Relaxed crystal structures

ScSBr (Pmmn), relaxed in r2SCAN+rVV10:
{"group": "Pmmn", "origin": 2, "cell": {"a": 3.755, "b": 5.094, "c": 7.941}, "sites": [["Sc", "2b", 0.25, 0.75, 0.1286], ["S", "2a", 0.25, 0.25, 0.093], ["Br", "2a", 0.25, 0.25, 0.6358]]}

SiTeS (P21/c), relaxed in r2SCAN+rVV10:
{"group": "P2_1/c", "cell": {"a": 7.738, "b": 7.691, "c": 6.668, "beta": 118.24}, "sites": [["Si", "4e", 0.1303, 0.1244, 0.9957], ["S", "4e", 0.1845, 0.8783, 0.1668], ["Te", "4e", 0.2854, 0.1144, 0.7379]]}

GeSeS (P21/c), relaxed in r2SCAN+rVV10:
{"group": "P2_1/c", "cell": {"a": 7.622, "b": 7.764, "c": 6.341, "beta": 123.55}, "sites": [["Ge", "4e", 0.1351, 0.1341, 0.9948], ["S", "4e", 0.2152, 0.8831, 0.2019], ["Se", "4e", 0.2777, 0.1169, 0.7462]]}

GeSeS (P21/c), relaxed in r2SCAN+rVV10:
{"group": "P2_1/c", "cell": {"a": 7.854, "b": 8.434, "c": 5.989, "beta": 128.86}, "sites": [["Ge", "4e", 0.1269, 0.1388, 0.9994], ["Se", "4e", 0.2529, 0.8924, 0.2457], ["S", "4e", 0.2533, 0.1384, 0.7548]]}

SiTeS (P21/c), relaxed in r2SCAN+rVV10:
{"group": "P2_1/c", "cell": {"a": 8.083, "b": 8.907, "c": 5.856, "beta": 126.62}, "sites": [["Si", "4e", 0.1192, 0.1437, 0.9961], ["Te", "4e", 0.2599, 0.8945, 0.2471], ["S", "4e", 0.2315, 0.1541, 0.744]]}

GeSeS (P21/c), relaxed in r2SCAN+rVV10:
{"group": "P2_1/c", "cell": {"a": 7.051, "b": 16.304, "c": 11.749, "beta": 90.37}, "sites": [["Ge", "4e", 0.3384, 0.1502, 0.2182], ["Ge", "4e", 0.1601, 0.1569, 0.7768], ["Ge", "4e", 0.8374, 0.01, 0.7029], ["Ge", "4e", 0.6647, 0.3019, 0.2713], ["S", "4e", 0.6499, 0.1743, 0.2046], ["Se", "4e", 0.2746, 0.0288, 0.1145], ["Se", "4e", 0.2312, 0.1105, 0.4009], ["S", "4e", 0.1708, 0.2518, 0.1375], ["Se", "4e", 0.4181, 0.3282, 0.4019], ["Se", "4e", 0.9098, 0.3213, 0.4055], ["S", "4e", 0.6803, 0.385, 0.1224], ["S", "4e", 0.1499, 0.467, 0.1966]]}
